Relaxed structures from a DFT study of interstitial H near the interface of Al2O3 on Al0.25Ga0.75N(0001)

They can include metastable forms and reference structures, such as a clean host or a free molecule. Learned potentials proposed many of the starting structures, and made any amorphous part.

A periodic cell (Al71Ga56H5N75O79, charge +1), relaxed in r2SCAN:
286
Lattice="11.4785 0 0 -0.4415 11.47 0 -0.3357 -0.4538 23.5157" pbc="T T T"
N 3.494 0.888 0.016
N 5.581 3.185 0.037
N 8.722 2.4 0.148
N 2.529 4.006 0.113
N 10.946 4.798 0.106
N 7.843 5.498 0.066
N 0.8 10.091 0.058
N 0.353 1.684 0.19
N 4.712 6.292 0.199
N 6.922 8.593 0.184
N 3.95 9.327 0.247
N 6.542 0.161 0.306
N 1.734 7.083 0.273
N 10.039 7.845 0.325
N 9.117 10.922 0.328
Al 5.189 1.462 0.689
Ga 2.177 2.188 0.691
Ga 10.472 3.012 0.735
Ga 7.351 3.724 0.673
Ga 2.565 10.614 0.732
Ga 4.321 4.468 0.752
Ga 1.216 5.257 0.79
Ga 9.57 6.002 0.8
Ga 6.539 6.764 0.771
Al 3.486 7.572 0.834
Ga 0.352 8.351 0.84
Al 5.666 9.834 0.848
Ga 10.957 11.34 0.796
Al 8.288 0.721 0.871
Ga 8.667 9.093 0.892
N 5.196 1.4 2.65
N 2.155 2.172 2.684
N 10.512 2.973 2.699
N 7.399 3.729 2.684
N 4.311 4.492 2.721
N 6.52 6.799 2.733
N 3.394 7.559 2.728
N 5.658 9.892 2.742
N 2.554 10.666 2.708
N 10.952 11.375 2.75
N 8.242 0.682 2.756
N 1.235 5.304 2.752
N 9.61 6.015 2.76
N 0.391 8.305 2.788
N 8.723 9.092 2.814
Al 3.477 0.94 3.198
Al 6.508 0.178 3.318
Ga 0.358 1.708 3.334
Ga 8.732 2.477 3.341
Ga 5.641 3.206 3.293
Ga 2.544 3.982 3.326
Ga 7.83 5.506 3.347
Ga 4.751 6.285 3.34
Ga 3.87 9.358 3.334
Ga 10.946 4.75 3.372
Al 1.679 7.044 3.365
Ga 10.064 7.806 3.373
Ga 6.952 8.578 3.396
Ga 0.805 10.105 3.378
Ga 9.165 10.89 3.382
H 2.316 0.612 4.875
N 6.496 0.171 5.229
N 3.268 0.851 5.201
N 0.319 1.726 5.313
N 8.772 2.471 5.307
N 5.623 3.209 5.263
N 2.539 4.004 5.29
N 10.921 4.704 5.337
N 7.804 5.541 5.306
N 4.797 6.309 5.303
N 1.66 7.043 5.268
N 10.029 7.836 5.328
N 3.848 9.364 5.295
N 0.83 10.13 5.341
N 9.169 10.839 5.341
N 6.988 8.561 5.351
Ga 8.29 0.677 5.924
Ga 5.272 1.46 5.929
Al 10.488 2.96 5.946
Ga 7.417 3.739 5.913
Ga 4.314 4.519 5.893
Ga 9.599 6.024 5.919
Al 6.529 6.805 5.907
Ga 3.429 7.558 5.918
Ga 0.333 8.32 5.936
Al 8.732 9.082 5.929
Ga 5.634 9.848 5.919
Ga 11.378 -0.084 5.973
Ga 2.029 2.317 6.025
Ga 1.204 5.278 5.952
Al 2.558 10.519 5.985
N 5.136 1.438 7.835
N 4.263 4.494 7.831
N 6.53 6.805 7.794
N 8.75 9.096 7.824
N 2.566 10.594 7.848
N -0.062 -0.051 7.925
N 8.273 0.702 7.879
N 10.491 2.9 7.856
N 7.428 3.693 7.864
N 1.246 5.226 7.926
N 9.612 6.008 7.861
N 3.429 7.619 7.868
N 0.342 8.314 7.883
N 5.58 9.87 7.862
N 2.049 2.238 7.952
Ga 5.62 3.242 8.448
Ga 4.759 6.3 8.422
Ga 6.964 8.612 8.448
Ga 6.497 0.18 8.511
Ga 3.38 0.914 8.528
Al 8.741 2.445 8.467
Al 2.571 3.987 8.507
Ga 10.9 4.719 8.513
Ga 7.835 5.521 8.472
Ga 1.674 7.054 8.516
Ga 10.052 7.788 8.512
Al 3.861 9.363 8.494
Ga 9.186 10.879 8.509
Al 0.311 1.687 8.566
Ga 0.791 10.086 8.557
N 8.773 2.462 10.348
N 4.765 6.277 10.337
N 5.598 3.265 10.375
N 2.652 3.983 10.403
N 7.808 5.532 10.418
N 6.935 8.696 10.377
N 3.853 9.41 10.379
N 6.45 0.204 10.461
N 3.361 0.889 10.484
N 0.297 1.681 10.503
N 10.872 4.694 10.48
N 1.69 7.03 10.484
N 10.058 7.757 10.455
N 0.844 10.043 10.51
N 9.208 10.882 10.45
Ga 7.403 3.712 10.924
Ga 1.229 5.203 10.902
Ga 5.118 1.512 11.044
Al 4.383 4.562 10.998
Ga 6.501 6.862 10.969
Ga 3.491 7.593 10.988
Ga 8.744 9.104 11.011
Al 5.594 9.904 11.002
Ga 8.273 0.681 11.073
Ga 2.078 2.231 11.083
Al 10.452 2.93 11.057
Al 2.548 10.595 11.123
Ga -0.068 -0.186 11.201
Ga 9.536 6.007 11.182
Ga 0.334 8.253 11.158
H 8.289 0.674 12.605
O 1.168 4.995 12.726
O 6.601 7.342 12.73
O 5.338 9.907 12.738
O 7.336 3.36 12.752
O 4.752 4.767 12.751
O 3.875 7.474 12.785
O 9.07 8.956 12.828
O 4.729 2.028 12.852
O 10.403 2.978 12.877
O 2.591 10.783 12.912
O 1.867 2.428 12.994
O 9.005 6.102 13.009
O -0.247 10.726 12.996
O 0.236 7.873 13.051
Al 5.693 3.388 13.634
Al 8.159 7.642 13.566
Al 0.507 3.575 13.682
Al 5.325 8.29 13.707
Al 8.758 2.849 13.759
Al 3.994 6.028 13.812
Al 0.842 6.375 13.795
Al 4.167 10.736 13.842
Al 3.314 2.173 13.996
Al 10.575 9.186 13.962
Al 1.142 11.156 14.195
O 8.693 1.275 14.622
O -0.359 5.34 14.596
O 2.411 6.17 14.661
O 5.55 0.403 14.819
O 4.146 3.55 14.841
Al 9.339 5.698 14.801
O 6.969 8.56 14.76
O 5.107 6.771 14.924
O 4.244 9.304 14.871
O 3.102 0.69 14.997
O 9.612 7.597 14.986
O 0.443 0.801 15.067
O 6.693 2.913 15.087
O 9.033 3.948 15.062
O 0.752 9.646 15.122
O 9.477 10.191 15.125
Al 10.17 0.444 15.266
Al 7.05 1.085 15.442
O 0.871 3.354 15.41
O 7.53 5.851 15.52
Al 8.003 9.546 15.853
Al 6.516 7.231 16.018
Al 7.502 4.139 16.185
Al -0.109 4.743 16.338
Al 4.517 0.759 16.358
Al 2.358 6.358 16.429
O 7.269 11.015 16.42
Al 0.557 1.931 16.559
Al 4.35 3.872 16.585
Al 4.035 9.033 16.562
O 2.52 8.105 16.742
O 10.311 1.285 16.787
O 9.751 5.691 16.82
Al 0.995 9.117 16.776
O 0.737 6.155 16.873
Al 9.656 7.474 16.909
O 6.152 1.348 17.043
O 7.993 8.167 16.984
O 3.815 2.275 17.125
O 5.931 4.432 17.224
O 5.316 7.95 17.226
O 3.266 5.119 17.297
O 10.811 8.783 17.301
O 3.955 10.666 17.301
O -0.204 3.415 17.556
O 8.487 3.706 17.672
Al 7.16 0.299 17.942
O 1.518 1.331 18
Al 9.608 2.388 17.957
O 1.573 9.813 18.365
Al 9.079 5.252 18.559
O 8.484 1.114 18.662
Al 3.258 2.235 18.801
O 9.728 7.119 18.866
Al 5.07 7.584 18.946
Al 5.889 4.55 19.044
Al 10.275 9.211 18.973
Al 1.52 -0.081 19.102
O 5.9 10.711 19.095
O 2.105 3.594 19.22
Al 2.924 5.226 19.242
O 8.681 10.023 19.212
Al 4.085 10.574 19.215
O -0.632 10.925 19.181
Al 0.277 3.362 19.338
O 4.649 5.921 19.309
O 3.746 8.734 19.271
O 1.685 6.566 19.356
O 3.4 0.531 19.477
O 10.557 2.063 19.486
O 4.787 3.193 19.522
O 10.639 4.842 19.509
Al 1.947 8.369 19.522
Al 9.846 0.393 19.564
O 7.524 5.13 19.572
Al -0.18 6.578 19.694
Al 7.106 9.606 19.722
O 6.499 8.011 19.806
O 0.119 8.435 19.953
O 1.58 -0.342 21.022
O 6.704 1.982 21.22
O 0.54 3.52 21.222
O 3.037 5.046 21.174
O 3.985 10.533 21.195
O 9.293 0.527 21.294
O 2.046 8.587 21.346
O 3.405 2.207 21.433
Al 5.221 2.853 21.395
O 5.789 4.673 21.421
Al 3.183 0.379 21.534
O 8.923 3.765 21.469
Al 7.584 5.046 21.502
O 10.822 6.292 21.461
O 7.228 9.677 21.497
O 8.017 6.84 21.605
O 4.823 7.557 21.597
O 10.017 9.196 21.622
Al 0.468 9.516 21.616
Al 2.235 3.558 21.739
Al 10.585 4.466 21.694
Al 6.623 7.99 21.747
Al 8.326 2.034 21.759
Al 4.466 5.812 21.842
Al 3.671 8.92 21.892
Al 9.626 7.458 22.01
Al 8.743 10.393 22.021
H 0.004 1.205 22.683
H 6.244 -0.32 22.796
H 1.363 6.651 22.767

A periodic cell (Al71Ga56H5N75O79, charge +1), relaxed in r2SCAN:
286
Lattice="11.4785 0 0 -0.4415 11.47 0 -0.3357 -0.4538 23.5157" pbc="T T T"
N 5.578 3.176 0.043
N 0.818 10.07 0.04
N 8.708 2.396 0.126
N 2.542 4.021 0.085
N 10.948 4.819 0.078
N 7.846 5.495 0.07
N 0.366 1.683 0.244
N 4.718 6.294 0.201
N 6.924 8.591 0.183
N 3.954 9.327 0.249
N 6.546 0.158 0.312
N 1.742 7.079 0.273
N 10.044 7.849 0.326
N 9.105 10.914 0.306
Ga 2.269 2.2 0.618
Al 5.194 1.454 0.719
Ga 10.423 3.065 0.665
Ga 7.341 3.725 0.682
Ga 2.576 10.617 0.746
Ga 10.944 11.262 0.727
Ga 4.333 4.474 0.757
Ga 1.221 5.255 0.782
Ga 9.569 6.012 0.803
Ga 6.542 6.764 0.779
Al 3.493 7.573 0.841
Ga 0.361 8.338 0.848
Al 8.286 0.718 0.869
Ga 8.662 9.085 0.897
Al 5.67 9.833 0.857
N 2.209 2.187 2.628
N 5.178 1.39 2.668
Ga 0.4 1.717 2.714
N 10.501 2.993 2.655
N 7.405 3.723 2.687
N 4.319 4.492 2.722
N 1.238 5.301 2.744
N 6.527 6.799 2.736
N 3.397 7.559 2.731
N 5.662 9.892 2.745
N 2.55 10.671 2.713
N 10.951 11.36 2.706
N 8.249 0.684 2.754
N 9.617 6.012 2.763
N 0.395 8.312 2.793
N 8.73 9.098 2.816
Al 6.506 0.18 3.341
Al 3.457 0.923 3.329
Ga 5.641 3.193 3.318
Ga 2.555 3.995 3.339
Ga 3.872 9.362 3.347
Ga 8.728 2.47 3.359
Ga 10.956 4.758 3.387
Ga 7.833 5.502 3.36
Ga 4.756 6.286 3.352
Al 1.684 7.046 3.373
Ga 10.069 7.808 3.385
Ga 6.953 8.579 3.407
Ga 0.819 10.115 3.401
Ga 9.159 10.895 3.398
H 0.132 1.575 4.579
N 6.525 0.177 5.241
N 3.397 0.895 5.247
N 8.787 2.475 5.317
N 5.641 3.21 5.277
N 2.535 3.965 5.289
N 10.923 4.696 5.345
N 7.809 5.54 5.314
N 4.791 6.311 5.309
N 1.662 7.025 5.271
N 10.033 7.837 5.336
N 3.834 9.387 5.298
N 0.818 10.124 5.348
N 6.986 8.559 5.357
N 9.176 10.835 5.351
N 0.282 1.7 5.571
Ga 8.284 0.677 5.944
Ga 5.179 1.426 5.907
Ga 7.405 3.733 5.925
Ga 4.319 4.505 5.894
Ga 9.599 6.029 5.93
Al 6.526 6.802 5.914
Ga 3.427 7.578 5.92
Ga 0.348 8.311 5.946
Al 8.726 9.077 5.939
Ga 5.63 9.865 5.92
Al 2.549 10.628 5.935
Ga 2.141 2.196 5.984
Al 10.451 3 6.034
Ga 1.22 5.249 5.963
Ga 10.927 11.3 6.064
N 4.264 4.49 7.832
N 6.532 6.802 7.799
N 8.751 9.097 7.833
N 2.562 10.604 7.833
N 8.286 0.703 7.898
N 5.156 1.441 7.854
N 2.057 2.223 7.943
N 10.484 2.913 7.914
N 7.437 3.694 7.877
N 1.249 5.219 7.933
N 9.617 6.011 7.87
N 3.43 7.62 7.87
N 0.348 8.31 7.893
N 5.583 9.872 7.865
N -0.064 -0.073 7.985
Ga 5.624 3.232 8.449
Ga 4.757 6.295 8.421
Ga 6.959 8.612 8.45
Ga 6.497 0.188 8.513
Ga 3.397 0.914 8.532
Al 8.735 2.444 8.501
Al 2.572 3.968 8.499
Ga 10.905 4.731 8.541
Ga 7.837 5.52 8.479
Ga 1.68 7.047 8.518
Ga 10.055 7.792 8.521
Al 3.855 9.373 8.48
Ga 9.177 10.874 8.544
Al 0.326 1.684 8.579
Ga 0.816 10.077 8.575
N 4.767 6.275 10.337
N 8.771 2.459 10.378
N 5.603 3.268 10.383
N 2.653 3.977 10.403
N 7.813 5.533 10.425
N 6.937 8.693 10.381
N 3.853 9.41 10.375
N 6.455 0.201 10.47
N 3.366 0.886 10.496
N 0.302 1.679 10.516
N 10.876 4.698 10.502
N 1.693 7.026 10.489
N 10.061 7.758 10.465
N 0.852 10.038 10.528
N 9.204 10.882 10.48
Ga 7.402 3.716 10.935
Ga 1.238 5.199 10.91
Ga 5.123 1.512 11.044
Al 4.384 4.56 10.997
Ga 6.502 6.86 10.968
Ga 3.495 7.594 10.984
Ga 8.743 9.101 11.021
Al 5.594 9.902 10.997
Ga 8.266 0.678 11.097
Ga 2.085 2.227 11.086
Al 10.456 2.928 11.068
Al 2.556 10.594 11.132
Ga -0.063 -0.188 11.208
Ga 9.539 6.009 11.19
Ga 0.339 8.25 11.163
H 8.269 0.673 12.629
O 1.176 4.99 12.737
O 6.604 7.336 12.733
O 5.343 9.897 12.736
O 7.342 3.372 12.766
O 4.749 4.765 12.752
O 3.875 7.471 12.785
O 9.072 8.954 12.839
O 4.738 2.027 12.859
O 10.41 2.976 12.889
O 2.598 10.785 12.924
O 1.872 2.423 13.002
O 9.007 6.102 13.018
O -0.243 10.728 13.007
O 0.237 7.873 13.059
Al 5.696 3.392 13.636
Al 8.16 7.639 13.569
Al 0.518 3.566 13.685
Al 5.326 8.282 13.703
Al 8.765 2.851 13.765
Al 3.991 6.024 13.812
Al 0.843 6.374 13.798
Al 4.179 10.727 13.838
Al 3.322 2.171 13.998
Al 10.579 9.19 13.963
Al 1.148 11.159 14.2
O 8.697 1.28 14.635
O -0.357 5.348 14.607
O 2.41 6.171 14.668
O 5.551 0.397 14.821
O 4.146 3.552 14.845
Al 9.341 5.699 14.804
O 6.971 8.555 14.764
O 5.109 6.764 14.924
O 4.248 9.297 14.87
O 3.1 0.698 15.011
O 9.61 7.595 14.997
O 0.446 0.802 15.076
O 6.691 2.912 15.094
O 9.038 3.948 15.072
O 0.758 9.649 15.128
O 9.482 10.19 15.133
Al 10.173 0.444 15.272
Al 7.049 1.086 15.442
O 0.869 3.355 15.418
O 7.534 5.85 15.529
Al 8.005 9.544 15.853
Al 6.515 7.228 16.015
Al 7.504 4.137 16.188
Al -0.111 4.742 16.341
Al 4.514 0.757 16.356
Al 2.356 6.353 16.434
O 7.271 11.013 16.419
Al 0.559 1.931 16.563
Al 4.352 3.87 16.587
Al 4.036 9.028 16.56
O 2.52 8.101 16.748
O 10.317 1.281 16.797
O 9.752 5.691 16.834
Al 0.999 9.118 16.778
O 0.74 6.145 16.892
Al 9.656 7.475 16.909
O 6.149 1.345 17.044
O 7.995 8.171 16.993
O 3.816 2.275 17.13
O 5.932 4.43 17.227
O 5.318 7.947 17.222
O 3.267 5.115 17.303
O 10.817 8.778 17.305
O 3.955 10.662 17.298
O -0.206 3.416 17.564
O 8.485 3.705 17.68
Al 7.16 0.296 17.938
O 1.518 1.341 18.015
Al 9.606 2.387 17.959
O 1.58 9.816 18.365
Al 9.078 5.252 18.564
O 8.482 1.111 18.663
Al 3.263 2.235 18.805
O 9.733 7.121 18.876
Al 5.076 7.577 18.939
Al 5.892 4.547 19.043
Al 10.279 9.207 18.974
Al 1.522 -0.082 19.103
O 5.904 10.699 19.084
O 2.11 3.594 19.238
Al 2.93 5.228 19.237
O 8.686 10.021 19.221
Al 4.091 10.566 19.205
O -0.629 10.923 19.18
Al 0.28 3.351 19.338
O 4.655 5.918 19.309
O 3.753 8.727 19.261
O 1.689 6.566 19.355
O 3.409 0.528 19.478
O 10.552 2.06 19.489
O 4.788 3.194 19.525
O 10.637 4.837 19.531
Al 1.959 8.367 19.515
Al 9.848 0.388 19.558
O 7.525 5.129 19.578
Al -0.172 6.582 19.69
Al 7.106 9.592 19.707
O 6.507 7.995 19.801
O 0.13 8.44 19.953
O 1.587 -0.345 21.019
O 6.692 1.969 21.208
O 0.537 3.507 21.223
O 3.04 5.058 21.168
O 3.998 10.522 21.183
O 9.292 0.525 21.29
O 2.059 8.581 21.339
O 3.404 2.205 21.428
Al 5.218 2.85 21.397
O 5.79 4.668 21.43
Al 3.202 0.37 21.512
O 8.919 3.759 21.466
Al 7.583 5.045 21.506
O 10.834 6.305 21.458
O 7.216 9.672 21.485
O 8.022 6.837 21.61
O 4.829 7.555 21.597
O 10.018 9.196 21.618
Al 0.481 9.503 21.599
Al 8.314 2.029 21.736
Al 2.239 3.567 21.707
Al 10.583 4.478 21.655
Al 6.625 7.986 21.746
Al 4.47 5.813 21.844
Al 3.679 8.918 21.894
Al 9.631 7.46 22.01
Al 8.73 10.385 21.997
H 0.013 1.209 22.734
H 6.235 -0.316 22.801
H 1.371 6.653 22.767
N 3.185 0.416 23.503

A periodic cell (Al71Ga56H5N75O79, net moment 1 μB), relaxed in r2SCAN:
286
Lattice="11.4785 0 0 -0.4415 11.47 0 -0.3357 -0.4538 23.5157" pbc="T T T"
N 5.574 3.174 0.03
N 0.816 10.068 0.02
N 0.357 1.68 0.144
N 8.698 2.389 0.107
N 2.535 4.022 0.073
N 10.949 4.818 0.066
N 7.843 5.492 0.064
N 4.713 6.29 0.201
N 6.921 8.589 0.181
N 3.952 9.322 0.249
N 6.535 0.155 0.311
N 1.738 7.08 0.276
N 10.041 7.846 0.323
N 9.096 10.914 0.291
Ga 2.224 2.187 0.609
Ga 10.444 3.033 0.648
Al 5.178 1.451 0.717
Ga 7.345 3.716 0.681
Ga 2.568 10.619 0.74
Ga 10.949 11.3 0.711
Ga 4.319 4.463 0.76
Ga 1.216 5.25 0.783
Ga 9.572 6 0.804
Ga 6.541 6.761 0.78
Al 3.487 7.57 0.845
Ga 0.357 8.348 0.849
Al 8.283 0.716 0.863
Ga 8.665 9.092 0.896
Al 5.666 9.831 0.859
N 2.23 2.181 2.559
N 10.472 3.006 2.587
N 10.942 11.318 2.642
N 8.248 0.681 2.749
N 5.179 1.384 2.667
N 7.395 3.719 2.685
N 4.313 4.489 2.724
N 1.235 5.291 2.746
N 6.523 6.795 2.736
N 3.395 7.555 2.733
N 5.659 9.888 2.747
N 2.549 10.667 2.709
N 9.614 6.011 2.763
N 0.396 8.302 2.793
N 8.723 9.092 2.816
Ga 0.392 1.706 2.98
Al 6.51 0.18 3.337
Al 3.441 0.934 3.313
Ga 8.748 2.473 3.341
Ga 5.636 3.188 3.314
Ga 2.541 3.956 3.325
Ga 4.751 6.279 3.35
Ga 3.864 9.363 3.344
Ga 10.947 4.725 3.369
Ga 7.832 5.496 3.354
Al 1.679 7.033 3.37
Ga 10.068 7.805 3.379
Ga 6.952 8.576 3.404
Ga 0.801 10.122 3.384
Ga 9.18 10.896 3.38
H 0.304 1.725 4.748
N 6.528 0.176 5.242
N 3.393 0.902 5.249
N 8.796 2.477 5.318
N 5.641 3.209 5.279
N 2.537 3.954 5.293
N 10.919 4.685 5.346
N 7.809 5.538 5.314
N 4.791 6.31 5.311
N 1.661 7.019 5.274
N 10.032 7.835 5.335
N 3.831 9.387 5.299
N 0.814 10.126 5.343
N 9.181 10.835 5.346
N 6.985 8.557 5.358
N 0.297 1.709 5.811
Ga 8.294 0.679 5.934
Ga 5.178 1.422 5.9
Ga 7.409 3.727 5.92
Ga 4.315 4.503 5.889
Ga 9.603 6.024 5.922
Al 6.527 6.8 5.91
Ga 3.424 7.576 5.915
Ga 0.349 8.314 5.937
Al 8.729 9.081 5.932
Ga 5.629 9.865 5.914
Al 2.542 10.633 5.928
Ga 2.156 2.199 6.046
Ga 1.218 5.236 5.956
Al 10.449 3.001 6.078
Ga 10.929 11.308 6.076
N 4.265 4.494 7.835
N 6.532 6.802 7.799
N 8.748 9.098 7.832
N 2.562 10.605 7.834
N 8.289 0.705 7.899
N 5.16 1.439 7.856
N 7.432 3.694 7.88
N 1.249 5.215 7.939
N 9.615 6.015 7.87
N 3.43 7.619 7.87
N 0.349 8.307 7.891
N 5.582 9.871 7.865
N -0.067 -0.094 8.014
N 2.089 2.23 8.007
N 10.461 2.935 7.965
Ga 5.621 3.232 8.446
Ga 4.758 6.296 8.416
Ga 6.959 8.612 8.443
Ga 6.501 0.187 8.507
Ga 3.409 0.908 8.549
Al 8.725 2.445 8.516
Al 2.579 3.976 8.518
Ga 7.838 5.519 8.474
Ga 1.679 7.044 8.512
Ga 10.054 7.796 8.514
Al 3.853 9.373 8.474
Ga 9.176 10.873 8.548
Al 0.326 1.685 8.559
Ga 10.901 4.741 8.553
Ga 0.816 10.072 8.578
N 4.768 6.276 10.337
N 8.761 2.455 10.395
N 5.601 3.268 10.386
N 2.656 3.986 10.421
N 7.812 5.534 10.425
N 6.936 8.693 10.379
N 3.853 9.409 10.374
N 6.453 0.199 10.469
N 3.372 0.879 10.513
N 0.301 1.679 10.517
N 10.875 4.704 10.517
N 1.692 7.026 10.49
N 10.059 7.76 10.463
N 0.855 10.034 10.536
N 9.198 10.883 10.489
Ga 7.398 3.718 10.939
Ga 1.238 5.202 10.917
Ga 5.126 1.511 11.047
Al 4.386 4.563 11
Ga 6.502 6.862 10.963
Ga 3.494 7.592 10.979
Ga 8.741 9.101 11.019
Al 5.593 9.901 10.993
Ga 8.259 0.674 11.105
Ga 2.084 2.225 11.077
Al 10.455 2.927 11.062
Al 2.557 10.589 11.137
Ga -0.063 -0.185 11.201
Ga 9.537 6.011 11.191
Ga 0.338 8.249 11.161
H 8.242 0.662 12.637
O 1.177 4.988 12.744
O 6.602 7.337 12.73
O 5.341 9.896 12.734
O 7.339 3.379 12.772
O 4.75 4.767 12.756
O 3.872 7.471 12.784
O 9.07 8.953 12.838
O 4.741 2.029 12.863
O 10.41 2.972 12.889
O 2.596 10.777 12.93
O 1.873 2.419 13.001
O 9.002 6.102 13.02
O -0.246 10.727 13.005
O 0.234 7.87 13.061
Al 5.694 3.394 13.639
Al 8.157 7.639 13.567
Al 0.521 3.557 13.679
Al 5.324 8.28 13.7
Al 8.766 2.853 13.762
Al 3.987 6.026 13.811
Al 0.838 6.372 13.8
Al 4.179 10.723 13.839
Al 3.322 2.171 13.997
Al 10.577 9.19 13.959
Al 1.146 11.159 14.197
O 8.694 1.282 14.633
O -0.365 5.35 14.607
O 2.408 6.173 14.666
O 5.548 0.396 14.82
O 4.144 3.553 14.846
Al 9.335 5.7 14.806
O 6.968 8.555 14.76
O 5.108 6.764 14.92
O 4.248 9.294 14.871
O 3.096 0.701 15.011
O 9.605 7.597 14.996
O 0.443 0.804 15.068
O 6.686 2.911 15.098
O 9.033 3.948 15.071
O 0.754 9.65 15.126
O 9.479 10.191 15.128
Al 10.171 0.445 15.265
Al 7.046 1.085 15.441
O 0.868 3.356 15.412
O 7.528 5.848 15.527
Al 8.004 9.543 15.85
Al 6.513 7.229 16.013
Al 7.499 4.136 16.189
Al -0.115 4.742 16.336
Al 4.51 0.757 16.357
Al 2.353 6.354 16.432
O 7.267 11.011 16.412
Al 0.558 1.93 16.559
Al 4.351 3.869 16.589
Al 4.032 9.027 16.561
O 2.516 8.101 16.74
O 10.314 1.281 16.788
O 9.746 5.693 16.829
Al 0.994 9.118 16.776
O 0.735 6.147 16.884
Al 9.652 7.476 16.911
O 6.147 1.341 17.042
O 7.99 8.169 16.988
O 3.815 2.274 17.132
O 5.931 4.429 17.228
O 5.316 7.945 17.217
O 3.266 5.117 17.294
O 10.812 8.78 17.301
O 3.953 10.662 17.293
O -0.209 3.414 17.555
O 8.485 3.704 17.676
Al 7.159 0.291 17.935
O 1.513 1.331 18.002
Al 9.607 2.388 17.953
O 1.578 9.814 18.357
O 8.482 1.112 18.649
Al 9.074 5.252 18.561
Al 3.272 2.238 18.814
O 9.73 7.127 18.868
Al 5.074 7.575 18.936
Al 5.89 4.549 19.05
Al 10.274 9.203 18.977
Al 1.52 -0.085 19.097
O 5.902 10.695 19.077
O 2.106 3.595 19.215
Al 2.93 5.225 19.235
O 3.75 8.725 19.241
O 8.678 10.02 19.197
Al 4.089 10.564 19.205
O -0.634 10.92 19.173
Al 0.278 3.357 19.331
O 4.652 5.918 19.295
O 1.688 6.563 19.345
Al 9.844 0.387 19.549
O 3.411 0.526 19.466
O 10.554 2.059 19.479
O 4.783 3.199 19.52
O 10.636 4.843 19.507
Al 1.959 8.365 19.509
O 7.524 5.132 19.572
Al -0.175 6.581 19.684
Al 7.105 9.586 19.701
O 6.506 7.99 19.792
O 0.132 8.436 19.944
O 1.59 -0.353 21.001
O 6.688 1.977 21.183
O 0.537 3.521 21.203
O 3.042 5.055 21.157
O 3.996 10.514 21.169
O 9.278 0.52 21.269
O 2.063 8.576 21.328
O 3.396 2.205 21.407
Al 5.214 2.849 21.406
O 5.787 4.672 21.418
O 10.825 6.304 21.446
Al 3.197 0.366 21.514
O 8.918 3.759 21.452
Al 7.583 5.044 21.512
O 7.212 9.668 21.474
O 8.019 6.837 21.604
O 4.825 7.553 21.587
O 10.009 9.193 21.594
Al 0.483 9.5 21.597
Al 8.306 2.026 21.73
Al 2.234 3.569 21.712
Al 10.582 4.477 21.666
Al 6.623 7.984 21.748
Al 4.465 5.811 21.85
Al 3.677 8.916 21.899
Al 9.627 7.46 22.011
Al 8.724 10.385 21.993
H 0.009 1.203 22.637
H 6.227 -0.32 22.801
H 1.367 6.652 22.77
N 3.179 0.411 23.482
